Relaxed crystal structures

NbIr (Pmma), relaxed in r2SCAN:
{"group": "Pmma", "cell": {"a": 13.749, "b": 2.856, "c": 4.847}, "sites": [["Nb", "2e", 0.25, 0, 0.0448], ["Nb", "4i", 0.0852, 0, 0.67], ["Ir", "2f", 0.25, 0.5, 0.5354], ["Ir", "4j", 0.0824, 0.5, 0.1733]]}

NbIrGa (F-43m), relaxed in r2SCAN:
{"group": "F-43m", "cell": {"a": 6.008}, "sites": [["Ga", "4a", 0, 0, 0], ["Nb", "4b", 0.5, 0.5, 0.5], ["Ir", "4c", 0.25, 0.25, 0.25]]}

LiNb2Ir2Ga2 (P-4m2), relaxed in r2SCAN:
{"group": "P-4m2", "cell": {"a": 4.278, "c": 6.106}, "sites": [["Ir", "1a", 0, 0, 0], ["Ir", "1c", 0.5, 0.5, 0.5], ["Li", "1d", 0, 0, 0.5], ["Nb", "2g", 0, 0.5, 0.2384], ["Ga", "2g", 0, 0.5, 0.7535]]}

LiNb3Ir3Ga3 (Imm2), relaxed in r2SCAN:
{"group": "Imm2", "cell": {"a": 4.278, "b": 12.774, "c": 6.073}, "sites": [["Ir", "2a", 0, 0, 0], ["Ir", "4d", 0, 0.3376, -0.0068], ["Li", "2a", 0, 0, 0.4916], ["Nb", "4d", 0, 0.1732, 0.2363], ["Nb", "2b", 0, 0.5, 0.2637], ["Ga", "4d", 0, 0.1687, 0.7469], ["Ga", "2b", 0, 0.5, 0.7388]]}

LiNb2Ir2Al2 (P-4m2), relaxed in r2SCAN:
{"group": "P-4m2", "cell": {"a": 4.289, "c": 6.106}, "sites": [["Ir", "1a", 0, 0, 0], ["Ir", "1c", 0.5, 0.5, 0.5], ["Li", "1d", 0, 0, 0.5], ["Nb", "2g", 0, 0.5, 0.24], ["Al", "2g", 0, 0.5, 0.7544]]}

Nb2Ir2BeGa2 (P-4m2), relaxed in r2SCAN:
{"group": "P-4m2", "cell": {"a": 4.235, "c": 6.118}, "sites": [["Ir", "1a", 0, 0, 0], ["Ir", "1c", 0.5, 0.5, 0.5], ["Be", "1d", 0, 0, 0.5], ["Nb", "2g", 0, 0.5, 0.2384], ["Ga", "2g", 0, 0.5, 0.7553]]}

Nb4Ir4Ga5 (P-43m), relaxed in r2SCAN:
{"group": "P-43m", "cell": {"a": 6.065}, "sites": [["Ga", "1a", 0, 0, 0], ["Ir", "1b", 0.5, 0.5, 0.5], ["Ir", "3d", 0.5, 0, 0], ["Nb", "4e", 0.2572, 0.2572, 0.2572], ["Ga", "4e", 0.7425, 0.7425, 0.7425]]}

Nb4Ir4Ga4Al (P-43m), relaxed in r2SCAN:
{"group": "P-43m", "cell": {"a": 6.059}, "sites": [["Al", "1a", 0, 0, 0], ["Ir", "1b", 0.5, 0.5, 0.5], ["Ir", "3d", 0.5, 0, 0], ["Nb", "4e", 0.2575, 0.2575, 0.2575], ["Ga", "4e", 0.7433, 0.7433, 0.7433]]}

LiNb3Ir3Ga3 (I-4m2), relaxed in r2SCAN:
{"group": "I-4m2", "cell": {"a": 4.258, "c": 18.315}, "sites": [["Li", "2a", 0, 0, 0], ["Ir", "2b", 0, 0, 0.5], ["Ir", "4e", 0, 0, 0.1672], ["Nb", "4f", 0, 0.5, 0.0884], ["Nb", "2d", 0, 0.5, 0.75], ["Ga", "4f", 0, 0.5, 0.9143], ["Ga", "2c", 0, 0.5, 0.25]]}

Nb4Ir4Be3Ga4 (P-43m), relaxed in r2SCAN:
{"group": "P-43m", "cell": {"a": 6.062}, "sites": [["Be", "3c", 0, 0.5, 0.5], ["Ir", "1b", 0.5, 0.5, 0.5], ["Ir", "3d", 0.5, 0, 0], ["Nb", "4e", 0.2443, 0.2443, 0.2443], ["Ga", "4e", 0.7512, 0.7512, 0.7512]]}

Nb3Ir3Ga2As (I-4m2), relaxed in r2SCAN:
{"group": "I-4m2", "cell": {"a": 4.245, "c": 17.97}, "sites": [["As", "2a", 0, 0, 0], ["Ga", "4e", 0, 0, 0.3335], ["Nb", "2b", 0, 0, 0.5], ["Nb", "4e", 0, 0, 0.1676], ["Ir", "4f", 0, 0.5, 0.0808], ["Ir", "2d", 0, 0.5, 0.75]]}

Nb2Ir2GaAs (P-4m2), relaxed in r2SCAN:
{"group": "P-4m2", "cell": {"a": 4.243, "c": 5.978}, "sites": [["As", "1a", 0, 0, 0], ["Ga", "1c", 0.5, 0.5, 0.5], ["Nb", "1b", 0.5, 0.5, 0], ["Nb", "1d", 0, 0, 0.5], ["Ir", "2g", 0, 0.5, 0.2435]]}

Nb2Ir2GaAs (I-42d), relaxed in r2SCAN:
{"group": "I-42d", "cell": {"a": 5.983, "c": 12.026}, "sites": [["As", "4a", 0, 0, 0], ["Ga", "4b", 0, 0, 0.5], ["Nb", "8c", 0, 0, 0.2542], ["Ir", "8d", 0.2441, 0.25, 0.125]]}

Nb5Ir5Ga3As2 (I-4m2), relaxed in r2SCAN:
{"group": "I-4m2", "cell": {"a": 4.245, "c": 29.915}, "sites": [["Ga", "2a", 0, 0, 0], ["Ga", "4e", 0, 0, 0.1999], ["As", "4e", 0, 0, 0.4001], ["Nb", "2b", 0, 0, 0.5], ["Nb", "4e", 0, 0, 0.1], ["Nb", "4e", 0, 0, 0.2994], ["Ir", "4f", 0, 0.5, 0.051], ["Ir", "4f", 0, 0.5, 0.6482], ["Ir", "2c", 0, 0.5, 0.25]]}
